Relaxed crystal structures

GaAlO3 (Pna21), relaxed in PBEsol:
{"group": "Pna2_1", "cell": {"a": 4.944, "b": 8.523, "c": 9.18}, "sites": [["Al", "4a", 0.6867, 0.8364, 0.005], ["Ga", "4a", 0.191, 0.3518, 0.7834], ["Al", "4a", 0.8276, 0.6538, 0.7001], ["Ga", "4a", 0.6734, 0.4681, -0.0022], ["O", "4a", 0.3564, 0.8355, 0.8944], ["O", "4a", 0.0087, 0.4888, 0.6293], ["O", "4a", 0.4918, 0.6729, 0.6402], ["O", "4a", 0.5241, 0.6755, 0.1181], ["O", "4a", 0.8436, 0.3295, 0.8687], ["O", "4a", 0.3442, 0.5077, 0.9002]]}
